Relaxed structures from a DFT study of the etch step *Ga + *NH2 + HF(g) → *Ga-F + NH3(g) (HF turning NH2 into NH3; once the site has reacted with 1 HF) on GaN(10-10), with one OH on each top Ga and one H on each top N

They can include metastable forms, forms that only their symmetry keeps from distorting, and reference structures, such as a clean host or a free molecule. Many lattices were held, and may come from another functional. Learned potentials proposed many of the starting structures, and made any amorphous part.

A slab (1 F, 48 Ga, 25 H, 48 N and 12 O atoms), relaxed in r2SCAN+rVV10 with the first 66 atoms held:
134
Lattice="10.8451 0 0 -4.9375 9.0948 0 0 0 27.5" pbc="T T F"
H 3.904 1.335 6
H 6.695 2.85 6.001
H -1.358 4.366 6.001
H 1.434 5.881 6
H 4.227 7.397 6
H -3.826 8.913 6
O 1.875 0.175 6.474
O 4.667 1.692 6.474
O 7.458 3.207 6.474
O -0.595 4.723 6.474
O 2.197 6.238 6.474
O 4.99 7.754 6.474
H 8.355 1.286 7.27
H 0.302 2.801 7.27
H 3.094 4.317 7.27
H 5.886 5.833 7.27
H -2.167 7.349 7.27
H 0.626 8.865 7.27
Ga 1.416 0.73 8.147
Ga 4.208 2.245 8.147
Ga 7 3.761 8.147
Ga -1.053 5.277 8.147
Ga 1.739 6.793 8.147
Ga 4.531 8.308 8.147
N 8.535 0.926 8.213
N 0.482 2.442 8.213
N 3.275 3.957 8.213
N 6.067 5.473 8.213
N -1.986 6.989 8.213
N 0.806 8.505 8.213
Ga 6.812 0.773 9.089
N 3.098 0.956 9.089
Ga -1.241 2.288 9.089
N 5.89 2.471 9.089
Ga 1.551 3.804 9.089
N -2.163 3.987 9.089
Ga 4.343 5.32 9.089
N 0.629 5.503 9.089
Ga -3.71 6.836 9.089
N 3.421 7.019 9.089
Ga -0.918 8.352 9.089
N -4.632 8.535 9.089
Ga 0.002 0.001 10.917
N 7.124 0.199 10.915
Ga 2.794 1.516 10.917
N -0.929 1.715 10.915
Ga 5.586 3.032 10.918
N 1.863 3.231 10.915
Ga -2.467 4.548 10.918
N 4.656 4.747 10.915
Ga 0.325 6.064 10.917
N -3.397 6.262 10.915
Ga 3.117 7.58 10.917
N -0.605 7.778 10.915
Ga 5.424 0.001 11.837
N 1.702 0.199 11.839
Ga 8.216 1.518 11.838
N 4.494 1.715 11.839
Ga 0.163 3.033 11.837
N 7.285 3.231 11.841
Ga 2.955 4.549 11.837
N -0.767 4.746 11.839
Ga 5.747 6.064 11.838
N 2.025 6.262 11.839
Ga -2.306 7.58 11.837
N 4.817 7.778 11.839
Ga 1.401 0.753 13.68
N 8.517 0.948 13.661
Ga 4.192 2.263 13.681
N 0.471 2.468 13.664
Ga 6.964 3.796 13.668
N 3.277 3.984 13.658
Ga -1.074 5.315 13.666
N 6.064 5.524 13.688
Ga 1.726 6.839 13.663
N -2.001 7.027 13.687
Ga 4.517 8.332 13.674
N 0.773 8.537 13.686
Ga 6.817 0.757 14.598
N 3.096 0.944 14.627
Ga 9.601 2.278 14.565
N 5.888 2.473 14.604
Ga 1.575 3.796 14.559
N 8.67 3.992 14.571
Ga 4.356 5.307 14.595
N 0.642 5.503 14.556
Ga -3.682 6.835 14.643
N 3.422 7.021 14.598
N -4.629 8.536 14.615
Ga -0.914 8.32 14.655
Ga 10.786 0.017 16.421
N 7.113 0.206 16.419
Ga 2.795 1.577 16.432
N 9.892 1.729 16.386
Ga 5.569 3.035 16.44
N 1.883 3.274 16.384
Ga 8.353 4.536 16.392
N 4.668 4.744 16.417
Ga 0.394 6.055 16.378
Ga 3.103 7.608 16.425
N -3.37 6.289 16.498
N -0.582 7.724 16.493
N -0.739 4.72 17.198
N 4.51 1.666 17.326
Ga 0.17 3.042 17.261
N 7.297 3.204 17.305
N 2.069 6.231 17.305
N 4.828 7.742 17.31
N 1.489 0.544 17.437
Ga 8.222 1.492 17.351
Ga 2.988 4.53 17.371
Ga 5.757 6.026 17.398
Ga 0.5 9.041 17.457
Ga -2.011 7.096 17.662
H -2.921 9.04 18.089
H 1.096 1.197 18.161
H 7.107 3.559 18.249
H -0.938 4.943 18.187
H 1.845 6.63 18.229
H 4.285 2.017 18.266
H 4.624 8.1 18.251
F -1.763 8.462 18.916
O 8.538 0.817 19.021
O 0.338 2.499 19.013
O 3.152 3.786 19.03
O 1.094 8.366 19.038
O 5.846 5.306 19.069
O -2.167 5.921 19.102
H 1.089 2.933 19.449
H 1.871 8.855 19.356
H 9.211 1.33 19.492
H 3.869 4.212 19.523
H 6.707 5.523 19.461
H -1.864 6.404 19.882

A slab (1 F, 48 Ga, 25 H, 48 N and 12 O atoms), relaxed in r2SCAN+rVV10 with the first 66 atoms held:
134
Lattice="10.8451 0 0 -4.9375 9.0948 0 0 0 27.5" pbc="T T F"
H 3.904 1.335 6
H 6.695 2.85 6.001
H -1.358 4.366 6.001
H 1.434 5.881 6
H 4.227 7.397 6
H -3.826 8.913 6
O 1.875 0.175 6.474
O 4.667 1.692 6.474
O 7.458 3.207 6.474
O -0.595 4.723 6.474
O 2.197 6.238 6.474
O 4.99 7.754 6.474
H 8.355 1.286 7.27
H 0.302 2.801 7.27
H 3.094 4.317 7.27
H 5.886 5.833 7.27
H -2.167 7.349 7.27
H 0.626 8.865 7.27
Ga 1.416 0.73 8.147
Ga 4.208 2.245 8.147
Ga 7 3.761 8.147
Ga -1.053 5.277 8.147
Ga 1.739 6.793 8.147
Ga 4.531 8.308 8.147
N 8.535 0.926 8.213
N 0.482 2.442 8.213
N 3.275 3.957 8.213
N 6.067 5.473 8.213
N -1.986 6.989 8.213
N 0.806 8.505 8.213
Ga 6.812 0.773 9.089
N 3.098 0.956 9.089
Ga -1.241 2.288 9.089
N 5.89 2.471 9.089
Ga 1.551 3.804 9.089
N -2.163 3.987 9.089
Ga 4.343 5.32 9.089
N 0.629 5.503 9.089
Ga -3.71 6.836 9.089
N 3.421 7.019 9.089
Ga -0.918 8.352 9.089
N -4.632 8.535 9.089
Ga 0.002 0.001 10.917
N 7.124 0.199 10.915
Ga 2.794 1.516 10.917
N -0.929 1.715 10.915
Ga 5.586 3.032 10.918
N 1.863 3.231 10.915
Ga -2.467 4.548 10.918
N 4.656 4.747 10.915
Ga 0.325 6.064 10.917
N -3.397 6.262 10.915
Ga 3.117 7.58 10.917
N -0.605 7.778 10.915
Ga 5.424 0.001 11.837
N 1.702 0.199 11.839
Ga 8.216 1.518 11.838
N 4.494 1.715 11.839
Ga 0.163 3.033 11.837
N 7.285 3.231 11.841
Ga 2.955 4.549 11.837
N -0.767 4.746 11.839
Ga 5.747 6.064 11.838
N 2.025 6.262 11.839
Ga -2.306 7.58 11.837
N 4.817 7.778 11.839
Ga 1.402 0.754 13.68
N 8.515 0.946 13.658
Ga 4.192 2.263 13.681
N 0.474 2.47 13.667
Ga 6.966 3.796 13.667
N 3.273 3.982 13.663
Ga -1.07 5.312 13.668
N 6.066 5.524 13.682
Ga 1.725 6.836 13.665
N -1.997 7.025 13.683
Ga 4.52 8.333 13.676
N 0.771 8.535 13.682
Ga 6.817 0.754 14.593
N 3.093 0.947 14.632
Ga 9.601 2.274 14.561
N 5.891 2.471 14.598
Ga 1.577 3.789 14.58
N 8.672 3.992 14.572
Ga 4.358 5.31 14.588
N 0.646 5.5 14.566
Ga -3.679 6.833 14.636
N 3.421 7.022 14.597
Ga -0.916 8.321 14.646
N -4.624 8.535 14.616
Ga 10.8 0.016 16.426
N 7.107 0.191 16.415
Ga 2.79 1.576 16.442
N 9.885 1.715 16.37
Ga 5.569 3.048 16.428
N 1.871 3.272 16.42
Ga 8.355 4.536 16.394
N 4.672 4.756 16.399
Ga 0.399 6.048 16.39
Ga 3.112 7.6 16.427
N -3.362 6.294 16.49
N -0.575 7.723 16.482
N -0.742 4.72 17.214
Ga 8.222 1.484 17.343
N 4.51 1.682 17.311
Ga 0.15 3.025 17.287
N 7.297 3.199 17.297
N 2.074 6.229 17.323
N 4.834 7.743 17.309
Ga 3.006 4.519 17.4
Ga 5.763 6.029 17.385
Ga 0.494 9.068 17.421
N 1.504 0.531 17.465
Ga -2.008 7.117 17.644
H -2.91 9.041 18.126
H 1.101 1.201 18.187
H 4.295 2.06 18.246
H 7.111 3.546 18.245
H -0.935 4.943 18.201
H 1.874 6.602 18.258
H 4.648 8.106 18.252
F -1.63 8.474 18.921
O 8.706 0.929 19.014
O 0.351 2.448 19.009
O 3.421 3.83 19.022
O 1.193 8.576 19.047
O 5.894 5.334 19.063
O -2.194 5.968 19.1
H -0.471 2.041 19.337
H 7.939 0.516 19.443
H 4.196 4.295 19.38
H 6.774 5.546 19.42
H 0.491 8.543 19.707
H -1.915 6.449 19.888

A slab (1 F, 48 Ga, 25 H, 48 N and 12 O atoms), relaxed in r2SCAN+rVV10 with the first 66 atoms held:
134
Lattice="10.8451 0 0 -4.9375 9.0948 0 0 0 27.5" pbc="T T F"
H 3.904 1.335 6
H 6.695 2.85 6.001
H -1.358 4.366 6.001
H 1.434 5.881 6
H 4.227 7.397 6
H -3.826 8.913 6
O 1.875 0.175 6.474
O 4.667 1.692 6.474
O 7.458 3.207 6.474
O -0.595 4.723 6.474
O 2.197 6.238 6.474
O 4.99 7.754 6.474
H 8.355 1.286 7.27
H 0.302 2.801 7.27
H 3.094 4.317 7.27
H 5.886 5.833 7.27
H -2.167 7.349 7.27
H 0.626 8.865 7.27
Ga 1.416 0.73 8.147
Ga 4.208 2.245 8.147
Ga 7 3.761 8.147
Ga -1.053 5.277 8.147
Ga 1.739 6.793 8.147
Ga 4.531 8.308 8.147
N 8.535 0.926 8.213
N 0.482 2.442 8.213
N 3.275 3.957 8.213
N 6.067 5.473 8.213
N -1.986 6.989 8.213
N 0.806 8.505 8.213
Ga 6.812 0.773 9.089
N 3.098 0.956 9.089
Ga -1.241 2.288 9.089
N 5.89 2.471 9.089
Ga 1.551 3.804 9.089
N -2.163 3.987 9.089
Ga 4.343 5.32 9.089
N 0.629 5.503 9.089
Ga -3.71 6.836 9.089
N 3.421 7.019 9.089
Ga -0.918 8.352 9.089
N -4.632 8.535 9.089
Ga 0.002 0.001 10.917
N 7.124 0.199 10.915
Ga 2.794 1.516 10.917
N -0.929 1.715 10.915
Ga 5.586 3.032 10.918
N 1.863 3.231 10.915
Ga -2.467 4.548 10.918
N 4.656 4.747 10.915
Ga 0.325 6.064 10.917
N -3.397 6.262 10.915
Ga 3.117 7.58 10.917
N -0.605 7.778 10.915
Ga 5.424 0.001 11.837
N 1.702 0.199 11.839
Ga 8.216 1.518 11.838
N 4.494 1.715 11.839
Ga 0.163 3.033 11.837
N 7.285 3.231 11.841
Ga 2.955 4.549 11.837
N -0.767 4.746 11.839
Ga 5.747 6.064 11.838
N 2.025 6.262 11.839
Ga -2.306 7.58 11.837
N 4.817 7.778 11.839
Ga 1.401 0.755 13.679
N 8.518 0.941 13.66
Ga 4.188 2.274 13.676
N 0.471 2.47 13.665
Ga 6.965 3.796 13.664
N 3.271 3.993 13.662
Ga -1.072 5.315 13.666
N 6.064 5.523 13.686
Ga 1.722 6.84 13.666
N -2.002 7.025 13.683
Ga 4.524 8.328 13.679
N 0.768 8.54 13.687
Ga 6.818 0.758 14.592
N 3.093 0.959 14.616
Ga 9.603 2.269 14.562
N 5.887 2.476 14.602
Ga 1.565 3.806 14.567
N 8.676 3.976 14.554
Ga 4.359 5.312 14.599
N 0.633 5.521 14.572
N 3.421 7.022 14.597
Ga -0.933 8.334 14.645
N -4.617 8.53 14.624
Ga -3.672 6.819 14.652
Ga 10.802 0.035 16.426
N 7.119 0.194 16.416
Ga 2.813 1.576 16.426
N 9.879 1.727 16.392
Ga 5.57 3.064 16.43
N 1.879 3.262 16.383
Ga 8.357 4.489 16.377
N 4.668 4.769 16.424
Ga 0.337 6.09 16.396
Ga 3.115 7.596 16.426
N -3.353 6.214 16.486
N -0.654 7.783 16.499
N -0.753 4.701 17.187
N 4.518 1.694 17.316
Ga 0.167 3.039 17.264
N 7.291 3.184 17.311
N 2.039 6.243 17.3
N 4.837 7.751 17.306
N 1.531 0.557 17.447
Ga 8.217 1.482 17.365
Ga 2.977 4.536 17.359
Ga 5.785 6.051 17.428
Ga 0.505 9.074 17.387
Ga -2.07 7.063 17.698
H -3.207 8.875 18.09
H 1.166 1.229 18.171
H 7.089 3.559 18.247
H -0.818 5.019 18.174
H 1.829 6.59 18.243
H 4.647 8.111 18.25
H 4.303 2.05 18.256
F -3.478 7.53 18.872
O 8.463 0.777 19.035
O 0.352 2.481 19.009
O 3.143 3.802 19.023
O 5.811 5.179 19.042
O -1.074 6.456 19.11
O 0.869 8.466 19.071
H -0.416 7.115 19.396
H 9.129 1.266 19.537
H 1.066 2.958 19.46
H 3.896 4.214 19.474
H 1.636 8.919 19.455
H 6.295 5.707 19.69

A slab (2 F, 48 Ga, 26 H, 48 N and 12 O atoms), relaxed in r2SCAN+rVV10 with the first 66 atoms held:
136
Lattice="10.8451 0 0 -4.9375 9.0948 0 0 0 27.5" pbc="T T F"
H 3.904 1.335 6
H 6.695 2.85 6.001
H -1.358 4.366 6.001
H 1.434 5.881 6
H 4.227 7.397 6
H -3.826 8.913 6
O 1.875 0.175 6.474
O 4.667 1.692 6.474
O 7.458 3.207 6.474
O -0.595 4.723 6.474
O 2.197 6.238 6.474
O 4.99 7.754 6.474
H 8.355 1.286 7.27
H 0.302 2.801 7.27
H 3.094 4.317 7.27
H 5.886 5.833 7.27
H -2.167 7.349 7.27
H 0.626 8.865 7.27
Ga 1.416 0.73 8.147
Ga 4.208 2.245 8.147
Ga 7 3.761 8.147
Ga -1.053 5.277 8.147
Ga 1.739 6.793 8.147
Ga 4.531 8.308 8.147
N 8.535 0.926 8.213
N 0.482 2.442 8.213
N 3.275 3.957 8.213
N 6.067 5.473 8.213
N -1.986 6.989 8.213
N 0.806 8.505 8.213
Ga 6.812 0.773 9.089
N 3.098 0.956 9.089
Ga -1.241 2.288 9.089
N 5.89 2.471 9.089
Ga 1.551 3.804 9.089
N -2.163 3.987 9.089
Ga 4.343 5.32 9.089
N 0.629 5.503 9.089
Ga -3.71 6.836 9.089
N 3.421 7.019 9.089
Ga -0.918 8.352 9.089
N -4.632 8.535 9.089
Ga 0.002 0.001 10.917
N 7.124 0.199 10.915
Ga 2.794 1.516 10.917
N -0.929 1.715 10.915
Ga 5.586 3.032 10.918
N 1.863 3.231 10.915
Ga -2.467 4.548 10.918
N 4.656 4.747 10.915
Ga 0.325 6.064 10.917
N -3.397 6.262 10.915
Ga 3.117 7.58 10.917
N -0.605 7.778 10.915
Ga 5.424 0.001 11.837
N 1.702 0.199 11.839
Ga 8.216 1.518 11.838
N 4.494 1.715 11.839
Ga 0.163 3.033 11.837
N 7.285 3.231 11.841
Ga 2.955 4.549 11.837
N -0.767 4.746 11.839
Ga 5.747 6.064 11.838
N 2.025 6.262 11.839
Ga -2.306 7.58 11.837
N 4.817 7.778 11.839
Ga 1.406 0.752 13.727
N 8.525 0.949 13.659
Ga 4.181 2.266 13.686
N 0.474 2.466 13.676
Ga 6.988 3.801 13.652
N 3.254 3.977 13.673
Ga -1.066 5.317 13.668
N 6.057 5.512 13.669
Ga 1.711 6.818 13.661
N -2.006 7.035 13.682
Ga 4.52 8.335 13.677
N 0.779 8.531 13.668
N 5.916 2.468 14.548
Ga 6.828 0.749 14.57
Ga -1.231 2.266 14.577
Ga 1.571 3.756 14.623
N -2.154 3.983 14.563
Ga 4.349 5.299 14.572
N 0.644 5.479 14.583
Ga -3.717 6.848 14.597
N 3.412 7.002 14.568
Ga -0.926 8.377 14.597
N 3.099 1 14.696
N 6.181 8.55 14.661
Ga 5.642 3.065 16.349
N 7.156 0.168 16.385
N 9.887 1.74 16.42
Ga 8.377 4.521 16.378
N 4.661 4.718 16.386
Ga 0.36 6.06 16.389
N 7.447 6.216 16.41
Ga 3.09 7.549 16.388
N -0.56 7.764 16.402
N 1.842 3.217 16.502
Ga 10.702 0.009 16.558
Ga 2.873 1.6 16.652
F -3.088 8.967 16.785
N 4.692 1.698 17.26
N 7.328 3.202 17.284
N -0.775 4.778 17.251
Ga 5.763 5.985 17.344
N 2.04 6.21 17.309
Ga -2.15 7.299 17.332
N 4.771 7.628 17.279
Ga 0.563 9.039 17.337
Ga 8.209 1.475 17.381
Ga 0.113 3.032 17.415
Ga 2.999 4.521 17.401
H 4.601 2.053 18.214
H 7.107 3.565 18.219
H -0.921 5.001 18.241
H 4.614 7.959 18.235
H 1.837 6.561 18.251
F 0.114 0.385 18.483
N 2.537 1.316 18.804
O 8.086 0.741 19.049
H 1.617 0.904 18.985
O 6.029 5.302 19.023
O 0.588 8.384 19.046
O 3.461 3.977 19.075
O -2.124 7.17 19.118
H 3.23 0.683 19.2
O -0.008 3 19.224
H 2.64 2.222 19.272
H 4.267 4.433 19.373
H 0.063 2.09 19.531
H -1.258 7.459 19.453
H 1.331 8.788 19.523
H 8.782 1.047 19.641
H 6.643 5.83 19.55

A slab (2 F, 48 Ga, 26 H, 48 N and 12 O atoms), relaxed in r2SCAN+rVV10 with the first 66 atoms held:
136
Lattice="10.8451 0 0 -4.9375 9.0948 0 0 0 27.5" pbc="T T F"
H 3.904 1.335 6
H 6.695 2.85 6.001
H -1.358 4.366 6.001
H 1.434 5.881 6
H 4.227 7.397 6
H -3.826 8.913 6
O 1.875 0.175 6.474
O 4.667 1.692 6.474
O 7.458 3.207 6.474
O -0.595 4.723 6.474
O 2.197 6.238 6.474
O 4.99 7.754 6.474
H 8.355 1.286 7.27
H 0.302 2.801 7.27
H 3.094 4.317 7.27
H 5.886 5.833 7.27
H -2.167 7.349 7.27
H 0.626 8.865 7.27
Ga 1.416 0.73 8.147
Ga 4.208 2.245 8.147
Ga 7 3.761 8.147
Ga -1.053 5.277 8.147
Ga 1.739 6.793 8.147
Ga 4.531 8.308 8.147
N 8.535 0.926 8.213
N 0.482 2.442 8.213
N 3.275 3.957 8.213
N 6.067 5.473 8.213
N -1.986 6.989 8.213
N 0.806 8.505 8.213
Ga 6.812 0.773 9.089
N 3.098 0.956 9.089
Ga -1.241 2.288 9.089
N 5.89 2.471 9.089
Ga 1.551 3.804 9.089
N -2.163 3.987 9.089
Ga 4.343 5.32 9.089
N 0.629 5.503 9.089
Ga -3.71 6.836 9.089
N 3.421 7.019 9.089
Ga -0.918 8.352 9.089
N -4.632 8.535 9.089
Ga 0.002 0.001 10.917
N 7.124 0.199 10.915
Ga 2.794 1.516 10.917
N -0.929 1.715 10.915
Ga 5.586 3.032 10.918
N 1.863 3.231 10.915
Ga -2.467 4.548 10.918
N 4.656 4.747 10.915
Ga 0.325 6.064 10.917
N -3.397 6.262 10.915
Ga 3.117 7.58 10.917
N -0.605 7.778 10.915
Ga 5.424 0.001 11.837
N 1.702 0.199 11.839
Ga 8.216 1.518 11.838
N 4.494 1.715 11.839
Ga 0.163 3.033 11.837
N 7.285 3.231 11.841
Ga 2.955 4.549 11.837
N -0.767 4.746 11.839
Ga 5.747 6.064 11.838
N 2.025 6.262 11.839
Ga -2.306 7.58 11.837
N 4.817 7.778 11.839
Ga 1.402 0.755 13.681
N 8.517 0.941 13.655
Ga 4.188 2.274 13.679
N 0.477 2.473 13.672
Ga 6.964 3.795 13.665
N 3.266 3.991 13.671
Ga -1.071 5.313 13.666
N 6.064 5.521 13.682
Ga 1.72 6.837 13.666
N -2 7.025 13.68
Ga 4.522 8.328 13.674
N 0.766 8.538 13.685
Ga 6.815 0.761 14.586
N 3.09 0.965 14.626
Ga 9.602 2.268 14.557
N 5.885 2.478 14.605
Ga 1.568 3.799 14.593
N 8.676 3.976 14.551
Ga 4.362 5.313 14.595
N 0.634 5.513 14.575
Ga -3.671 6.817 14.644
N 3.421 7.02 14.59
Ga -0.936 8.337 14.643
N -4.619 8.525 14.615
Ga 10.79 0.029 16.414
N 7.117 0.196 16.401
Ga 2.818 1.563 16.449
N 9.877 1.723 16.376
Ga 5.573 3.059 16.438
N 1.887 3.262 16.442
Ga 8.364 4.482 16.376
N 4.677 4.771 16.422
Ga 0.322 6.089 16.392
Ga 3.111 7.605 16.414
N -3.348 6.208 16.473
N -0.664 7.781 16.492
N -0.75 4.695 17.194
N 4.53 1.682 17.318
Ga 0.15 3.023 17.294
N 7.296 3.18 17.31
Ga 2.98 4.586 17.338
N 2.023 6.263 17.278
N 4.828 7.746 17.299
N 1.519 0.534 17.43
Ga 8.219 1.473 17.361
Ga 5.8 6.065 17.42
Ga 0.512 9.056 17.375
Ga -2.079 7.066 17.69
H -3.203 8.871 18.087
H 1.132 1.184 18.151
H 7.109 3.548 18.25
H -0.824 5.022 18.178
H 1.828 6.603 18.228
H 4.636 8.115 18.24
H 4.317 1.923 18.292
F -3.52 7.499 18.843
O 8.449 0.75 19.02
O 0.11 2.383 19.011
O 5.842 5.178 19.037
O 0.883 8.431 19.048
O 3.318 4.243 19.123
O -1.095 6.461 19.106
H 4.231 4.555 19.336
H -0.434 7.117 19.396
H 1.634 8.898 19.448
H 9.157 1.223 19.485
H 3.058 3.021 19.527
H 0.88 2.549 19.575
F 2.8 2.019 19.679
H 6.309 5.709 19.694

A slab (2 F, 48 Ga, 26 H, 48 N and 12 O atoms), relaxed in r2SCAN+rVV10 with the first 66 atoms held:
136
Lattice="10.8451 0 0 -4.9375 9.0948 0 0 0 27.5" pbc="T T F"
H 3.904 1.335 6
H 6.695 2.85 6.001
H -1.358 4.366 6.001
H 1.434 5.881 6
H 4.227 7.397 6
H -3.826 8.913 6
O 1.875 0.175 6.474
O 4.667 1.692 6.474
O 7.458 3.207 6.474
O -0.595 4.723 6.474
O 2.197 6.238 6.474
O 4.99 7.754 6.474
H 8.355 1.286 7.27
H 0.302 2.801 7.27
H 3.094 4.317 7.27
H 5.886 5.833 7.27
H -2.167 7.349 7.27
H 0.626 8.865 7.27
Ga 1.416 0.73 8.147
Ga 4.208 2.245 8.147
Ga 7 3.761 8.147
Ga -1.053 5.277 8.147
Ga 1.739 6.793 8.147
Ga 4.531 8.308 8.147
N 8.535 0.926 8.213
N 0.482 2.442 8.213
N 3.275 3.957 8.213
N 6.067 5.473 8.213
N -1.986 6.989 8.213
N 0.806 8.505 8.213
Ga 6.812 0.773 9.089
N 3.098 0.956 9.089
Ga -1.241 2.288 9.089
N 5.89 2.471 9.089
Ga 1.551 3.804 9.089
N -2.163 3.987 9.089
Ga 4.343 5.32 9.089
N 0.629 5.503 9.089
Ga -3.71 6.836 9.089
N 3.421 7.019 9.089
Ga -0.918 8.352 9.089
N -4.632 8.535 9.089
Ga 0.002 0.001 10.917
N 7.124 0.199 10.915
Ga 2.794 1.516 10.917
N -0.929 1.715 10.915
Ga 5.586 3.032 10.918
N 1.863 3.231 10.915
Ga -2.467 4.548 10.918
N 4.656 4.747 10.915
Ga 0.325 6.064 10.917
N -3.397 6.262 10.915
Ga 3.117 7.58 10.917
N -0.605 7.778 10.915
Ga 5.424 0.001 11.837
N 1.702 0.199 11.839
Ga 8.216 1.518 11.838
N 4.494 1.715 11.839
Ga 0.163 3.033 11.837
N 7.285 3.231 11.841
Ga 2.955 4.549 11.837
N -0.767 4.746 11.839
Ga 5.747 6.064 11.838
N 2.025 6.262 11.839
Ga -2.306 7.58 11.837
N 4.817 7.778 11.839
Ga 1.4 0.754 13.68
N 8.519 0.942 13.661
Ga 4.19 2.275 13.674
N 0.467 2.469 13.667
Ga 6.966 3.796 13.665
N 3.272 3.992 13.659
Ga -1.073 5.313 13.667
N 6.066 5.524 13.688
Ga 1.724 6.841 13.666
N -2.004 7.023 13.684
Ga 4.524 8.328 13.68
N 0.769 8.538 13.682
Ga 6.816 0.757 14.589
N 3.095 0.958 14.61
Ga 9.602 2.266 14.572
N 5.888 2.475 14.597
Ga 1.565 3.808 14.562
N 8.676 3.977 14.561
Ga 4.357 5.313 14.596
N 0.634 5.52 14.569
N 3.422 7.023 14.6
Ga -0.93 8.333 14.638
N -4.619 8.531 14.63
Ga -3.673 6.822 14.654
Ga 10.803 0.026 16.437
N 7.116 0.195 16.406
Ga 2.817 1.582 16.415
N 9.881 1.719 16.407
Ga 5.572 3.058 16.426
N 1.878 3.264 16.374
Ga 8.357 4.489 16.384
N 4.665 4.761 16.417
Ga 0.347 6.084 16.394
Ga 3.116 7.602 16.432
N -3.357 6.222 16.502
N -0.649 7.778 16.487
N -0.75 4.702 17.192
N 4.519 1.69 17.31
Ga 0.171 3.039 17.269
N 7.29 3.186 17.307
N 2.044 6.242 17.303
N 4.838 7.745 17.319
N 1.544 0.553 17.439
Ga 8.212 1.48 17.376
Ga 2.976 4.532 17.358
Ga 5.768 6.036 17.424
Ga 0.508 9.07 17.384
Ga -2.051 7.054 17.679
H -3.13 8.896 18.076
H 1.177 1.226 18.172
H 7.087 3.549 18.246
H -0.815 5.019 18.18
H 1.832 6.589 18.246
H 4.305 2.044 18.251
H 4.651 8.074 18.276
F -3.452 7.533 18.934
O 8.28 0.757 19.04
O 0.41 2.465 18.996
O 3.13 3.783 19.014
O 5.792 5.146 19.027
O -1.083 6.465 19.109
O 0.839 8.446 19.063
H 1.132 2.943 19.434
H -0.408 7.12 19.376
H 1.628 8.88 19.434
H 3.874 4.195 19.481
H 9.048 0.976 19.584
H 6.218 5.655 19.726
H 6.316 8.115 19.887
F 5.49 8.391 20.266

A slab (2 F, 48 Ga, 26 H, 48 N and 12 O atoms), relaxed in r2SCAN+rVV10 with the first 66 atoms held:
136
Lattice="10.8451 0 0 -4.9375 9.0948 0 0 0 27.5" pbc="T T F"
H 3.904 1.335 6
H 6.695 2.85 6.001
H -1.358 4.366 6.001
H 1.434 5.881 6
H 4.227 7.397 6
H -3.826 8.913 6
O 1.875 0.175 6.474
O 4.667 1.692 6.474
O 7.458 3.207 6.474
O -0.595 4.723 6.474
O 2.197 6.238 6.474
O 4.99 7.754 6.474
H 8.355 1.286 7.27
H 0.302 2.801 7.27
H 3.094 4.317 7.27
H 5.886 5.833 7.27
H -2.167 7.349 7.27
H 0.626 8.865 7.27
Ga 1.416 0.73 8.147
Ga 4.208 2.245 8.147
Ga 7 3.761 8.147
Ga -1.053 5.277 8.147
Ga 1.739 6.793 8.147
Ga 4.531 8.308 8.147
N 8.535 0.926 8.213
N 0.482 2.442 8.213
N 3.275 3.957 8.213
N 6.067 5.473 8.213
N -1.986 6.989 8.213
N 0.806 8.505 8.213
Ga 6.812 0.773 9.089
N 3.098 0.956 9.089
Ga -1.241 2.288 9.089
N 5.89 2.471 9.089
Ga 1.551 3.804 9.089
N -2.163 3.987 9.089
Ga 4.343 5.32 9.089
N 0.629 5.503 9.089
Ga -3.71 6.836 9.089
N 3.421 7.019 9.089
Ga -0.918 8.352 9.089
N -4.632 8.535 9.089
Ga 0.002 0.001 10.917
N 7.124 0.199 10.915
Ga 2.794 1.516 10.917
N -0.929 1.715 10.915
Ga 5.586 3.032 10.918
N 1.863 3.231 10.915
Ga -2.467 4.548 10.918
N 4.656 4.747 10.915
Ga 0.325 6.064 10.917
N -3.397 6.262 10.915
Ga 3.117 7.58 10.917
N -0.605 7.778 10.915
Ga 5.424 0.001 11.837
N 1.702 0.199 11.839
Ga 8.216 1.518 11.838
N 4.494 1.715 11.839
Ga 0.163 3.033 11.837
N 7.285 3.231 11.841
Ga 2.955 4.549 11.837
N -0.767 4.746 11.839
Ga 5.747 6.064 11.838
N 2.025 6.262 11.839
Ga -2.306 7.58 11.837
N 4.817 7.778 11.839
Ga 4.492 8.327 13.648
Ga 1.419 0.765 13.696
N 8.53 0.957 13.676
Ga 4.172 2.262 13.703
N 0.474 2.468 13.673
Ga 6.988 3.777 13.675
N 3.271 3.989 13.654
Ga -1.069 5.311 13.671
N 6.063 5.493 13.663
Ga 1.714 6.838 13.668
N -1.999 7.028 13.673
N 0.776 8.549 13.673
Ga 6.824 0.76 14.594
Ga -1.208 2.261 14.616
N 5.893 2.468 14.596
Ga 1.566 3.809 14.571
N -2.144 3.964 14.595
Ga 4.36 5.298 14.582
N 0.63 5.516 14.564
Ga -3.687 6.791 14.586
N 3.421 7.014 14.6
Ga -0.929 8.369 14.612
N 6.204 8.5 14.552
N 3.068 0.986 14.723
Ga 5.753 9.041 16.309
N 7.135 0.205 16.407
Ga 5.608 3.025 16.425
N 1.859 3.367 16.381
Ga -2.419 4.467 16.434
N 4.702 4.737 16.4
Ga 0.377 6.034 16.401
N 7.482 6.171 16.409
Ga 3.108 7.609 16.427
N -0.572 7.743 16.404
N -0.897 1.672 16.478
Ga 2.757 1.681 16.646
F -3.243 8.898 16.925
N 4.566 1.674 17.337
N 7.325 3.161 17.335
Ga 3.009 4.576 17.344
N -0.69 4.699 17.308
N 2.063 6.267 17.311
Ga -2.154 7.294 17.339
N 4.864 7.7 17.308
Ga 5.8 5.991 17.36
Ga 0.523 9.038 17.364
Ga 8.244 1.454 17.487
Ga 0.241 2.896 17.559
H -0.899 5.053 18.247
H 4.452 1.999 18.302
H 7.121 3.552 18.263
H 1.841 6.611 18.252
H 4.677 8.056 18.253
N 1.704 1.8 18.408
O 8.017 0.415 18.982
H 1.418 1.003 18.974
H 2.234 2.426 19.023
O 3.364 4.004 19.045
O 6.027 5.318 19.047
O 0.546 8.288 19.033
O -0.943 2.609 19.137
O -2.119 7.057 19.115
H 4.152 4.447 19.399
H -1.318 7.483 19.47
H 1.32 8.655 19.492
H 6.608 5.871 19.586
H 8.683 0.542 19.671
H -0.533 1.476 19.766
H -1.113 3.323 19.759
F 10.535 0.524 20.097
